Relaxed structures from a DFT study of Ag substituting for Co at the Σ11 (113)[1-10] symmetric tilt grain boundary in fluorite CoSi2

They can include metastable forms and reference structures, such as a clean host or a free molecule. Learned potentials proposed many of the starting structures, and made any amorphous part.

A periodic cell (1 Ag, 59 Co and 120 Si atoms), relaxed in r2SCAN with the first 26 atoms held:
180
Lattice="9.3966 6.233 0 -5.638 6.233 0 0 0 24.167" pbc="T T T"
Si -1.751 3.025 0.036
Si 1.753 2.995 0.038
Si 3.632 9.229 0.038
Si 0.128 9.258 0.036
Si -3.774 4.719 1.103
Si 3.744 4.719 1.103
Si 0.012 4.784 1.135
Si 1.891 11.017 1.135
Si -1.89 6.442 1.382
Si 5.627 6.442 1.382
Si 0.009 0.153 1.489
Si 1.889 6.386 1.489
Si 1.903 6.186 22.574
Si 3.783 12.419 22.574
Si -1.891 6.326 22.694
Si 5.626 6.326 22.694
Co -0.003 2.228 22.853
Co 1.876 8.461 22.853
Si -3.765 4.527 23.04
Si 3.752 4.527 23.04
Si -0.001 4.692 23.037
Si 1.878 10.925 23.037
Co -3.831 6.83 24.094
Co 3.687 6.83 24.094
Co 0.06 6.886 24.142
Co 7.578 6.886 24.142
Co -1.873 4.108 2.027
Co 5.644 4.11 2.029
Co 1.869 4.046 2.052
Co 3.749 10.278 2.051
Si 1.878 1.767 2.281
Si -0.003 8.033 2.28
Si 3.761 7.999 2.284
Si 7.514 8.032 2.279
Si -0.014 3.491 3.286
Si 3.766 3.492 3.27
Si 1.867 9.724 3.28
Si 5.647 9.721 3.266
Co -1.88 7.443 3.44
Co 5.641 7.442 3.448
Co -0.007 1.214 3.475
Co 1.875 7.447 3.476
Si -1.879 5.2 4.045
Si 1.875 5.191 4.044
Si 5.638 5.201 4.046
Si 3.755 11.428 4.036
Si -3.758 6.879 4.709
Si -0.015 6.883 4.716
Si 3.765 6.88 4.711
Si 7.51 6.889 4.731
Co -3.757 4.629 5.237
Co 3.76 4.633 5.248
Co -0.007 4.632 5.257
Co 1.876 10.865 5.255
Si -0.015 2.327 5.544
Si -1.891 8.555 5.522
Si 1.867 8.564 5.53
Si 5.647 8.554 5.533
Si -1.889 4.049 6.433
Si 1.876 4.057 6.427
Si 5.637 4.059 6.419
Si 3.761 10.3 6.404
Co 1.871 1.751 6.708
Co -0.031 7.977 6.733
Co 3.764 7.981 6.72
Co 7.509 7.985 6.759
Si -3.76 5.738 7.223
Si 3.77 5.723 7.245
Si 7.528 5.734 7.233
Si -0.017 5.713 7.251
Si 1.874 7.351 7.786
Si 0.006 1.205 7.937
Si -1.923 7.388 7.931
Si 5.642 7.395 7.946
Co -1.892 5.164 8.513
Co 1.883 5.189 8.521
Co 5.638 5.157 8.532
Co 3.789 11.433 8.503
Si -0.22 9.127 8.649
Si 3.921 9.144 8.611
Si -1.888 2.876 8.735
Si 1.86 2.856 8.662
Si -3.69 4.58 9.699
Si -0.072 4.606 9.668
Si 3.82 4.583 9.721
Si 1.873 11.128 9.685
Co 0.017 2.335 9.995
Co -1.963 8.479 9.996
Co 5.606 8.497 10.017
Ag 1.814 8.646 9.957
Si 0.017 0.075 10.509
Si -1.919 6.085 10.632
Si 1.879 6.185 10.578
Si 5.638 6.121 10.657
Co 1.865 3.961 10.774
Co 3.744 10.248 10.771
Si 1.857 1.546 10.979
Si 3.816 7.702 11.003
Si -0.157 7.786 10.99
Si 7.527 7.966 10.966
Co 7.611 5.712 12.015
Si 0.094 3.241 12.135
Si 3.626 3.197 12.128
Co 3.714 5.544 12.121
Co -3.81 5.594 12.091
Co 0.064 5.625 12.056
Si 5.526 9.465 12.127
Si 2.118 9.638 12.294
Si 1.875 1.469 13.243
Si 3.756 7.693 13.25
Si 0.041 7.788 13.203
Si 7.54 7.782 13.203
Si -1.864 6.044 13.509
Si 5.664 6.047 13.512
Si 1.872 6.101 13.614
Si 3.754 12.347 13.616
Co -1.872 8.372 14.132
Co 5.637 8.384 14.13
Co 0.017 2.208 14.16
Co 1.905 8.457 14.162
Si 3.763 4.448 14.395
Si -3.754 4.459 14.394
Si 0.004 4.485 14.395
Si 1.884 10.73 14.496
Si -1.883 2.764 15.38
Si 1.9 2.766 15.392
Si -0.009 8.999 15.385
Si 3.79 9.002 15.407
Co -1.878 5.04 15.564
Co 1.885 5.041 15.596
Co 5.632 5.047 15.576
Co 3.774 11.281 15.609
Si 0.01 1.067 16.157
Si -1.875 7.284 16.155
Si 1.888 7.294 16.155
Si 5.64 7.29 16.158
Si -0.002 5.605 16.826
Si -3.742 5.597 16.856
Si 3.765 5.598 16.853
Si 7.517 5.616 16.851
Co 1.891 1.62 17.361
Co 0.004 7.856 17.35
Co 3.767 7.854 17.366
Co 7.521 7.86 17.352
Si -1.882 3.93 17.651
Si 1.889 3.922 17.658
Si 5.634 3.927 17.658
Si 3.77 10.157 17.668
Si 0.006 2.197 18.527
Si -1.87 8.423 18.54
Si 1.882 8.427 18.529
Si 5.647 8.423 18.542
Co 0.003 4.505 18.825
Co 1.881 10.734 18.83
Co -3.751 4.487 18.87
Co 3.763 4.487 18.868
Si -3.763 6.743 19.348
Si 0.01 6.747 19.344
Si 7.527 6.747 19.345
Si 3.754 6.742 19.351
Si 1.877 5.057 20.046
Si 3.758 11.291 20.05
Si -1.868 5.058 20.053
Si 5.647 5.058 20.054
Co 0.001 1.072 20.597
Co -1.875 7.293 20.599
Co 1.881 7.303 20.598
Co 5.643 7.293 20.599
Si 3.765 3.348 20.834
Si -0.006 3.387 20.768
Si 1.873 9.619 20.771
Si 5.645 9.581 20.836
Si 1.953 1.625 21.772
Si -0.078 7.878 21.789
Si 3.832 7.857 21.772
Si 7.439 7.879 21.792
Co 1.85 3.908 22.085
Co -1.854 3.96 22.1
Co 5.662 3.959 22.101
Co 3.73 10.141 22.087

A periodic cell (1 Ag, 59 Co and 120 Si atoms), relaxed in r2SCAN with the first 26 atoms held:
180
Lattice="9.3966 6.233 0 -5.638 6.233 0 0 0 24.167" pbc="T T T"
Si -1.751 3.025 0.036
Si 1.753 2.995 0.038
Si 3.632 9.229 0.038
Si 0.128 9.258 0.036
Si -3.774 4.719 1.103
Si 3.744 4.719 1.103
Si 0.012 4.784 1.135
Si 1.891 11.017 1.135
Si -1.89 6.442 1.382
Si 5.627 6.442 1.382
Si 0.009 0.153 1.489
Si 1.889 6.386 1.489
Si 1.903 6.186 22.574
Si 3.783 12.419 22.574
Si -1.891 6.326 22.694
Si 5.626 6.326 22.694
Co -0.003 2.228 22.853
Co 1.876 8.461 22.853
Si -3.765 4.527 23.04
Si 3.752 4.527 23.04
Si -0.001 4.692 23.037
Si 1.878 10.925 23.037
Co -3.831 6.83 24.094
Co 3.687 6.83 24.094
Co 0.06 6.886 24.142
Co 7.578 6.886 24.142
Co 1.869 4.044 2.048
Co -1.874 4.109 2.026
Co 5.644 4.109 2.026
Co 3.75 10.279 2.049
Si 1.881 1.767 2.281
Si -0.002 8.033 2.28
Si 3.762 8.001 2.283
Si 7.515 8.033 2.279
Si -0.015 3.487 3.276
Si 3.767 3.486 3.26
Si 1.869 9.724 3.278
Si 5.646 9.725 3.268
Co -1.877 7.443 3.441
Co 5.643 7.447 3.448
Co -0.005 1.215 3.474
Co 1.877 7.45 3.475
Si -1.884 5.203 4.041
Si 1.872 5.197 4.032
Si 5.641 5.205 4.039
Si 3.76 11.43 4.036
Si -3.755 6.881 4.708
Si -0.008 6.893 4.728
Si 3.764 6.886 4.713
Si 7.51 6.896 4.735
Co -3.758 4.634 5.241
Co -0.011 4.636 5.236
Co 3.756 4.631 5.223
Co 1.881 10.873 5.24
Si -0.011 2.333 5.54
Si -1.878 8.558 5.529
Si 1.874 8.569 5.537
Si 5.642 8.562 5.537
Si 1.873 4.048 6.389
Si -1.884 4.066 6.426
Si 5.635 4.06 6.4
Si 3.758 10.302 6.417
Co 1.874 1.747 6.705
Co -0.005 8.002 6.743
Co 3.755 7.995 6.718
Co 7.515 8.004 6.758
Si -3.768 5.739 7.235
Si -0.009 5.746 7.213
Si 7.532 5.749 7.217
Si 3.746 5.753 7.191
Si 0.003 1.203 7.941
Si -1.891 7.418 7.92
Si 1.879 7.435 7.923
Si 5.629 7.442 7.936
Co 1.856 5.173 8.443
Co 5.641 5.187 8.449
Co -1.88 5.189 8.49
Co 3.755 11.428 8.499
Si -1.879 2.91 8.722
Si 1.867 2.85 8.652
Si 0.002 9.123 8.71
Si 3.761 9.119 8.659
Si 3.804 4.523 9.468
Si -0.062 4.611 9.646
Si 1.815 10.856 9.63
Si -3.691 4.634 9.677
Co 0.031 2.344 10.002
Co -1.91 8.482 9.973
Co 1.905 8.587 9.99
Co 5.611 8.571 9.992
Si 1.779 6.331 10.365
Si 5.716 6.258 10.431
Si -0.053 0.072 10.488
Si -1.852 6.131 10.602
Co 1.929 4.049 10.724
Co 3.748 10.275 10.775
Si 1.872 1.519 10.927
Si 3.761 7.86 10.953
Si -0.004 7.966 10.952
Si 7.519 7.991 10.954
Co -3.813 5.604 12.049
Co 0.115 5.68 12.014
Co 7.542 5.692 12.018
Si 3.526 2.963 12.123
Si 0.18 3.289 12.116
Ag 3.793 5.428 12.105
Si 5.546 9.502 12.115
Si 1.947 9.552 12.12
Si 1.865 1.428 13.225
Si 0.001 7.786 13.187
Si 3.741 7.795 13.217
Si 7.54 7.811 13.18
Si -1.854 6.01 13.464
Si 3.73 12.331 13.562
Si 5.746 6.127 13.66
Si 1.808 6.179 13.715
Co 0.02 2.214 14.126
Co 5.631 8.409 14.128
Co 1.878 8.476 14.143
Co -1.89 8.325 14.163
Si -3.756 4.473 14.386
Si 0.002 4.476 14.4
Si 1.888 10.726 14.426
Si 3.77 4.35 14.572
Si 1.875 2.74 15.401
Si -1.877 2.766 15.375
Si -0.002 8.978 15.4
Si 3.77 9.017 15.395
Co -1.877 5.038 15.551
Co 1.881 5.031 15.614
Co 5.649 5.029 15.618
Co 3.77 11.293 15.576
Si 0.006 1.07 16.14
Si -1.882 7.267 16.184
Si 1.882 7.301 16.156
Si 5.639 7.291 16.158
Si -3.749 5.593 16.845
Si -0.009 5.599 16.838
Si 7.53 5.61 16.847
Si 3.768 5.604 16.883
Co 7.521 7.86 17.342
Co 1.88 1.613 17.37
Co 0.001 7.845 17.36
Co 3.762 7.86 17.352
Si -1.883 3.928 17.647
Si 1.883 3.911 17.674
Si 5.637 3.913 17.682
Si 3.767 10.164 17.654
Si -0.003 2.193 18.531
Si -1.875 8.418 18.548
Si 1.883 8.428 18.532
Si 5.645 8.422 18.537
Co -0.002 4.501 18.831
Co 1.888 10.735 18.834
Co -3.754 4.486 18.862
Co 3.759 4.484 18.877
Si 3.753 6.744 19.346
Si 7.526 6.748 19.34
Si -3.766 6.741 19.354
Si 0.008 6.743 19.354
Si -1.873 5.057 20.054
Si 1.873 5.057 20.052
Si 5.649 5.058 20.055
Si 3.76 11.29 20.051
Co -0.001 1.069 20.6
Co -1.877 7.29 20.604
Co 1.882 7.303 20.599
Co 5.642 7.294 20.595
Si 3.764 3.344 20.84
Si -0.008 3.384 20.771
Si 1.876 9.619 20.773
Si 5.643 9.582 20.832
Si 1.951 1.624 21.774
Si -0.079 7.879 21.79
Si 3.833 7.858 21.772
Si 7.438 7.878 21.79
Co 1.85 3.908 22.087
Co -1.855 3.958 22.1
Co 5.663 3.96 22.101
Co 3.73 10.141 22.087

A periodic cell (1 Ag, 59 Co and 120 Si atoms), relaxed in r2SCAN with the first 26 atoms held:
180
Lattice="9.3966 6.233 0 -5.638 6.233 0 0 0 24.167" pbc="T T T"
Si -1.751 3.025 0.036
Si 1.753 2.995 0.038
Si 3.632 9.229 0.038
Si 0.128 9.258 0.036
Si -3.774 4.719 1.103
Si 3.744 4.719 1.103
Si 0.012 4.784 1.135
Si 1.891 11.017 1.135
Si -1.89 6.442 1.382
Si 5.627 6.442 1.382
Si 0.009 0.153 1.489
Si 1.889 6.386 1.489
Si 1.903 6.186 22.574
Si 3.783 12.419 22.574
Si -1.891 6.326 22.694
Si 5.626 6.326 22.694
Co -0.003 2.228 22.853
Co 1.876 8.461 22.853
Si -3.765 4.527 23.04
Si 3.752 4.527 23.04
Si -0.001 4.692 23.037
Si 1.878 10.925 23.037
Co -3.831 6.83 24.094
Co 3.687 6.83 24.094
Co 0.06 6.886 24.142
Co 7.578 6.886 24.142
Co 1.869 4.045 2.049
Co -1.872 4.11 2.025
Co 5.644 4.108 2.024
Co 3.75 10.278 2.048
Si 1.883 1.767 2.282
Si -0.001 8.032 2.278
Si 3.761 8 2.282
Si 7.518 8.033 2.279
Si -0.013 3.493 3.282
Si 3.768 3.485 3.261
Si 1.868 9.718 3.272
Si 5.65 9.722 3.262
Co -1.874 7.443 3.443
Co 5.643 7.445 3.444
Co -0.001 1.217 3.478
Co 1.877 7.446 3.473
Si -1.873 5.204 4.04
Si 1.874 5.196 4.035
Si 5.637 5.203 4.037
Si 3.762 11.431 4.032
Si -3.75 6.884 4.712
Si -0.006 6.893 4.729
Si 3.766 6.88 4.707
Si 7.511 6.896 4.732
Co -3.75 4.632 5.228
Co -0.002 4.64 5.25
Co 3.756 4.628 5.225
Co 1.877 10.867 5.229
Si -0.001 2.336 5.542
Si -1.872 8.558 5.532
Si 1.877 8.563 5.536
Si 5.645 8.561 5.531
Si -1.881 4.075 6.428
Si 1.881 4.059 6.411
Si 5.633 4.052 6.398
Si 3.764 10.283 6.386
Co 1.886 1.756 6.714
Co 0 7.995 6.746
Co 3.76 7.979 6.709
Co 7.516 8.012 6.754
Si -3.748 5.747 7.21
Si 0.009 5.741 7.24
Si 3.744 5.736 7.209
Si 7.53 5.759 7.185
Si 0.009 1.212 7.922
Si -1.883 7.432 7.944
Si 1.885 7.414 7.921
Si 5.634 7.438 7.936
Co 5.631 5.184 8.441
Co 3.776 11.414 8.435
Co -1.878 5.203 8.498
Co 1.884 5.17 8.489
Si 3.775 9.097 8.643
Si -1.883 2.92 8.715
Si 1.894 2.867 8.661
Si -0.015 9.114 8.716
Si 1.837 10.764 9.445
Si 3.833 4.592 9.646
Si -3.691 4.619 9.663
Si -0.063 4.64 9.665
Co 0.028 2.358 9.988
Co -1.892 8.528 10.007
Co 1.914 8.537 9.962
Co 5.605 8.562 10.005
Si 0.064 0.101 10.353
Si 5.592 6.229 10.429
Si 1.863 6.279 10.475
Si -1.875 6.16 10.607
Co 3.714 10.29 10.72
Co 1.898 4.019 10.765
Si 3.761 7.777 10.94
Si 1.893 1.585 10.953
Si 0.014 7.943 10.952
Si 7.521 8.055 10.953
Co 0.073 5.667 12.006
Si 3.678 3.245 12.12
Si 0.15 3.296 12.127
Ag 7.525 5.542 12.061
Co -3.868 5.649 12.073
Co 3.741 5.604 12.076
Si 2.072 9.267 12.124
Si 5.433 9.527 12.117
Si 1.878 1.522 13.215
Si 3.739 7.697 13.22
Si 0.02 7.757 13.193
Si 7.533 7.884 13.196
Si -1.881 6.054 13.469
Si 1.879 6.074 13.575
Si 5.564 6.104 13.659
Si -5.584 6.186 13.729
Co -1.875 8.382 14.12
Co 5.619 8.417 14.114
Co 0.015 2.248 14.154
Co 1.889 8.401 14.178
Si 3.753 4.439 14.411
Si -3.761 4.476 14.403
Si -0.007 4.517 14.392
Si 1.866 10.632 14.564
Si -1.894 2.789 15.388
Si 1.902 2.766 15.397
Si -0.018 8.978 15.389
Si 3.772 8.994 15.406
Co 1.881 5.037 15.586
Co 5.614 5.032 15.618
Co -1.888 5.062 15.551
Co 3.76 11.276 15.624
Si 0.003 1.079 16.16
Si -1.88 7.294 16.154
Si 1.878 7.28 16.171
Si 5.631 7.295 16.154
Si -0.008 5.605 16.824
Si -3.748 5.602 16.863
Si 3.749 5.595 16.874
Si 7.506 5.619 16.864
Co 7.512 7.868 17.344
Co 1.884 1.623 17.361
Co -0.003 7.851 17.361
Co 3.76 7.851 17.365
Si -1.887 3.941 17.649
Si 1.883 3.924 17.66
Si 5.626 3.914 17.679
Si 3.764 10.15 17.677
Si -0.002 2.198 18.529
Si -1.879 8.422 18.545
Si 1.879 8.427 18.535
Si 5.64 8.424 18.544
Co -0.003 4.505 18.823
Co 1.877 10.736 18.839
Co -3.754 4.488 18.87
Co 3.753 4.485 18.88
Si -3.765 6.745 19.349
Si 7.522 6.751 19.343
Si 0.005 6.746 19.35
Si 3.751 6.742 19.353
Si -1.872 5.058 20.055
Si 1.869 5.058 20.052
Si 5.641 5.059 20.059
Si 3.755 11.293 20.052
Co 0 1.072 20.596
Co -1.877 7.291 20.603
Co 1.877 7.302 20.602
Co 5.641 7.294 20.6
Si 3.762 3.344 20.84
Si -0.009 3.388 20.768
Si 1.872 9.617 20.774
Si 5.645 9.581 20.837
Si 1.95 1.624 21.772
Si -0.081 7.879 21.793
Si 3.83 7.858 21.772
Si 7.438 7.879 21.79
Co 1.849 3.908 22.087
Co -1.854 3.96 22.101
Co 5.662 3.959 22.102
Co 3.73 10.141 22.087

A periodic cell (60 Co and 120 Si atoms), relaxed in r2SCAN with the first 26 atoms held:
180
Lattice="9.3966 6.233 0 -5.638 6.233 0 0 0 24.167" pbc="T T T"
Si -1.751 3.025 0.036
Si 1.753 2.995 0.038
Si 3.632 9.229 0.038
Si 0.128 9.258 0.036
Si -3.774 4.719 1.103
Si 3.744 4.719 1.103
Si 0.012 4.784 1.135
Si 1.891 11.017 1.135
Si -1.89 6.442 1.382
Si 5.627 6.442 1.382
Si 0.009 0.153 1.489
Si 1.889 6.386 1.489
Si 1.903 6.186 22.574
Si 3.783 12.419 22.574
Si -1.891 6.326 22.694
Si 5.626 6.326 22.694
Co -0.003 2.228 22.853
Co 1.876 8.461 22.853
Si -3.765 4.527 23.04
Si 3.752 4.527 23.04
Si -0.001 4.692 23.037
Si 1.878 10.925 23.037
Co -3.831 6.83 24.094
Co 3.687 6.83 24.094
Co 0.06 6.886 24.142
Co 7.578 6.886 24.142
Co -1.873 4.11 2.032
Co 5.644 4.11 2.032
Co 1.87 4.045 2.055
Co 3.749 10.279 2.055
Si 1.882 1.767 2.289
Si -0.001 8.033 2.286
Si 3.761 8 2.289
Si 7.516 8.033 2.286
Si -0.013 3.492 3.291
Si 3.768 3.49 3.276
Si 1.867 9.725 3.292
Si 5.647 9.724 3.276
Co -0.003 1.214 3.483
Co -1.875 7.442 3.453
Co 1.876 7.447 3.482
Co 5.642 7.442 3.453
Si 1.877 5.192 4.049
Si 3.756 11.425 4.05
Si -1.878 5.199 4.056
Si 5.639 5.199 4.056
Si -3.753 6.88 4.723
Si -0.006 6.892 4.746
Si 3.764 6.88 4.723
Si 7.511 6.892 4.746
Co -3.758 4.629 5.253
Co -0.003 4.636 5.263
Co 3.759 4.629 5.253
Co 1.877 10.869 5.264
Si -1.874 8.555 5.548
Si 5.643 8.555 5.548
Si -0.005 2.329 5.555
Si 1.874 8.562 5.555
Si -1.883 4.062 6.444
Si 1.879 4.055 6.432
Si 5.634 4.062 6.444
Si 3.759 10.288 6.432
Co 1.879 1.745 6.726
Co 3.758 7.978 6.726
Co -0.002 7.996 6.767
Co 7.515 7.996 6.767
Si -3.766 5.734 7.25
Si 3.751 5.735 7.249
Si 0.007 5.739 7.255
Si 7.524 5.739 7.256
Si 0.004 1.191 7.952
Si -1.886 7.425 7.956
Si 1.884 7.424 7.952
Si 5.631 7.425 7.956
Co -1.883 5.187 8.508
Co 1.879 5.175 8.509
Co 5.634 5.188 8.508
Co 3.759 11.408 8.509
Si -1.886 2.897 8.742
Si 1.886 2.858 8.676
Si -0.006 9.13 8.742
Si 3.766 9.091 8.676
Si -3.68 4.598 9.701
Si -0.072 4.621 9.683
Si 3.837 4.598 9.7
Si 1.807 10.854 9.682
Co 0.029 2.336 9.998
Co -1.905 8.517 10.012
Co 5.613 8.517 10.012
Co 1.908 8.568 9.997
Si -0.023 0.058 10.491
Si 1.856 6.291 10.491
Si -1.869 6.152 10.61
Si 5.648 6.152 10.61
Co 1.882 4.013 10.769
Co 3.761 10.246 10.769
Si 1.879 1.553 10.954
Si 3.758 7.785 10.953
Si 0.006 7.949 10.957
Si 7.523 7.947 10.956
Co 0.071 5.648 12.012
Co 7.588 5.649 12.011
Si 0.124 3.249 12.122
Si 3.633 3.22 12.12
Co -3.82 5.592 12.058
Co 3.698 5.593 12.06
Si 2.002 9.482 12.121
Si 5.513 9.453 12.12
Si 1.866 1.463 13.218
Si 3.746 7.696 13.218
Si 0.014 7.758 13.187
Si 7.531 7.758 13.187
Si -1.87 6.036 13.465
Si 5.648 6.036 13.465
Si 1.869 6.094 13.573
Si 3.749 12.327 13.572
Co 0.009 2.2 14.139
Co -1.886 8.368 14.115
Co 1.888 8.433 14.139
Co 5.631 8.368 14.116
Si -3.758 4.446 14.37
Si 3.759 4.446 14.369
Si -0.003 4.479 14.372
Si 1.876 10.712 14.372
Si -1.89 2.754 15.36
Si 1.891 2.753 15.375
Si -0.01 8.987 15.36
Si 3.77 8.986 15.375
Co -1.885 5.035 15.536
Co 5.633 5.035 15.536
Co 1.882 5.031 15.566
Co 3.761 11.264 15.566
Si 0.001 1.052 16.133
Si -1.881 7.278 16.139
Si 1.881 7.285 16.133
Si 5.636 7.278 16.139
Si -3.753 5.585 16.829
Si -0.006 5.597 16.806
Si 3.764 5.586 16.829
Si 7.511 5.597 16.806
Co 1.881 1.608 17.347
Co -0.001 7.848 17.336
Co 3.761 7.841 17.347
Co 7.516 7.848 17.336
Si -1.885 3.922 17.631
Si 1.884 3.915 17.638
Si 5.632 3.922 17.631
Si 3.763 10.149 17.638
Si -0.001 2.189 18.515
Si -1.877 8.415 18.527
Si 1.879 8.422 18.515
Si 5.641 8.415 18.527
Co 0 4.499 18.809
Co 3.76 4.481 18.85
Co 1.879 10.732 18.809
Co -3.757 4.481 18.85
Si -3.766 6.738 19.338
Si 0.007 6.742 19.333
Si 3.751 6.738 19.338
Si 7.524 6.742 19.333
Si -1.873 5.052 20.04
Si 1.874 5.052 20.036
Si 5.645 5.052 20.04
Si 3.754 11.285 20.036
Co -0.001 1.069 20.592
Co -1.877 7.289 20.591
Co 1.879 7.302 20.592
Co 5.641 7.289 20.591
Si 3.764 3.347 20.825
Si -0.007 3.386 20.759
Si 1.872 9.619 20.759
Si 5.644 9.58 20.825
Si 1.951 1.624 21.765
Si -0.08 7.878 21.783
Si 3.83 7.857 21.765
Si 7.438 7.878 21.784
Co 1.85 3.908 22.081
Co -1.854 3.959 22.096
Co 5.663 3.96 22.096
Co 3.729 10.142 22.081

A slab (1 Ag, 59 Co and 120 Si atoms, net moment 1.2 μB), relaxed in r2SCAN with the first 26 atoms held:
180
Lattice="9.3966 6.233 0 -5.638 6.233 0 0 0 36.9" pbc="T T F"
Si 1.898 6.158 16.86
Si 3.777 12.391 16.86
Si -1.894 6.297 16.988
Si 5.623 6.297 16.988
Co -0.006 2.196 17.152
Co 1.874 8.429 17.152
Si -3.769 4.502 17.34
Si 3.748 4.502 17.34
Si -0.004 4.662 17.339
Si 1.875 10.895 17.339
Co -3.834 6.801 18.39
Co 3.683 6.801 18.39
Co 0.057 6.857 18.439
Co 7.574 6.857 18.439
Si -1.757 2.994 18.504
Si 1.75 2.966 18.503
Si 0.123 9.226 18.504
Si 3.63 9.199 18.503
Si -3.775 4.689 19.567
Si 3.742 4.689 19.567
Si 0.009 4.753 19.599
Si 1.889 10.986 19.599
Si -1.894 6.41 19.857
Si 5.624 6.41 19.857
Si 0.006 0.122 19.954
Si 1.886 6.355 19.954
Si 1.808 9.287 6.327
Si 0.031 3.319 6.487
Ag 7.531 5.559 6.488
Co 0.063 5.583 6.838
Si 0.079 7.864 7.225
Si 3.64 7.954 7.243
Si 7.667 8.037 7.181
Si 1.765 1.762 7.257
Si 5.455 6.111 7.998
Si -1.767 6.156 7.965
Si 1.898 6.192 7.999
Si -5.511 6.315 7.969
Co 5.626 8.342 8.219
Co -1.911 8.378 8.279
Co -0.009 2.275 8.635
Co 1.882 8.433 8.559
Si -3.776 4.353 8.694
Si 3.735 4.388 8.688
Si 0.034 4.494 8.779
Si 1.86 10.609 8.833
Si -1.969 2.712 9.598
Si 1.934 2.738 9.643
Si -0.067 8.946 9.597
Si 3.811 8.96 9.606
Co -1.934 4.998 9.892
Co 5.611 5.005 9.931
Co 3.769 11.25 9.869
Co 1.922 5.007 9.965
Si -1.894 7.272 10.345
Si 5.629 7.275 10.335
Si 1.872 7.25 10.446
Si -0.002 1.006 10.456
Si -0.02 5.57 11.122
Si 7.511 5.577 11.127
Si -3.771 5.566 11.155
Si 3.773 5.574 11.188
Co 1.899 1.581 11.626
Co -0.038 7.81 11.608
Co 3.783 7.836 11.607
Co 7.481 7.817 11.602
Si 3.764 10.126 11.935
Si -1.898 3.876 11.952
Si 1.892 3.871 11.977
Si 5.621 3.863 11.962
Si -0.013 2.158 12.798
Si -1.883 8.395 12.837
Si 1.871 8.394 12.793
Si 5.635 8.396 12.833
Co -0.009 4.463 13.113
Co 1.876 10.703 13.111
Co -3.766 4.454 13.161
Co 3.759 4.453 13.183
Si -3.767 6.712 13.628
Si 0.001 6.712 13.616
Si 3.752 6.719 13.613
Si 7.517 6.717 13.619
Si -1.88 5.023 14.343
Si 1.865 5.029 14.338
Si 5.645 5.026 14.347
Si 3.745 11.259 14.336
Co -0.007 1.047 14.877
Co -1.879 7.259 14.888
Co 1.874 7.281 14.875
Co 5.637 7.264 14.886
Si 3.763 3.312 15.139
Si -0.014 3.356 15.061
Si 1.87 9.59 15.058
Si 5.64 9.552 15.129
Si 1.946 1.595 16.06
Si -0.081 7.85 16.076
Si 3.825 7.829 16.056
Si 7.435 7.851 16.077
Co -1.857 3.929 16.397
Co 1.845 3.881 16.38
Co 5.662 3.929 16.399
Co 3.725 10.113 16.38
Co 1.869 4.016 20.517
Co -1.876 4.078 20.499
Co 5.641 4.079 20.499
Co 3.748 10.249 20.518
Si 1.879 1.738 20.76
Si -0.006 8 20.758
Si 3.758 7.971 20.759
Si 7.512 7.999 20.758
Si -0.013 3.453 21.745
Si 3.764 3.459 21.744
Si 1.866 9.686 21.745
Si 5.643 9.692 21.745
Co -0.003 1.18 21.95
Co -1.881 7.415 21.931
Co 1.876 7.413 21.95
Co 5.636 7.415 21.93
Si -1.888 5.171 22.52
Si 1.877 5.164 22.509
Si 5.63 5.171 22.52
Si 3.756 11.397 22.509
Si -3.757 6.849 23.203
Si 3.76 6.849 23.203
Si -0.006 6.861 23.221
Si 7.511 6.861 23.221
Co -3.765 4.593 23.724
Co -0.001 4.601 23.704
Co 3.752 4.593 23.724
Co 1.878 10.835 23.704
Si -0.01 2.302 24.013
Si -1.891 8.521 24.03
Si 1.87 8.535 24.013
Si 5.626 8.521 24.03
Si -1.874 4.028 24.89
Si 1.869 4.01 24.887
Si 5.643 4.028 24.89
Si 3.748 10.243 24.887
Co 1.843 1.705 25.225
Co 3.723 7.938 25.224
Co 0.012 7.976 25.238
Co 7.529 7.976 25.238
Si -3.77 5.705 25.711
Si 0.033 5.729 25.675
Si 3.747 5.705 25.711
Si 7.55 5.729 25.675
Si -1.886 7.408 26.418
Si 5.631 7.408 26.418
Si -0.024 1.167 26.505
Si 1.855 7.4 26.505
Co 1.842 5.126 26.946
Co -1.815 5.177 26.904
Co 5.702 5.177 26.904
Co 3.721 11.359 26.946
Si 1.808 2.825 27.176
Si -1.876 2.875 27.232
Si 0.004 9.109 27.232
Si 3.688 9.057 27.175
Si -3.681 4.613 28.012
Si 3.836 4.613 28.012
Si -0.068 4.551 28.167
Si 1.812 10.784 28.167
Co -1.944 8.6 28.337
Co 5.573 8.6 28.338
Co -0.043 2.299 28.575
Co 1.837 8.532 28.575
Si 0.01 0.061 28.933
Si -1.862 6.331 28.938
Si 1.89 6.294 28.933
Si 5.655 6.331 28.938
Co 1.913 3.968 29.229
Co 3.792 10.201 29.23
Si -0.124 8.047 29.569
Si 7.393 8.047 29.569
Si 1.911 1.695 29.65
Si 3.79 7.928 29.65
Co -3.762 5.688 29.964
Co 3.756 5.688 29.964
Si 3.923 3.506 30.415
Si 5.802 9.739 30.415
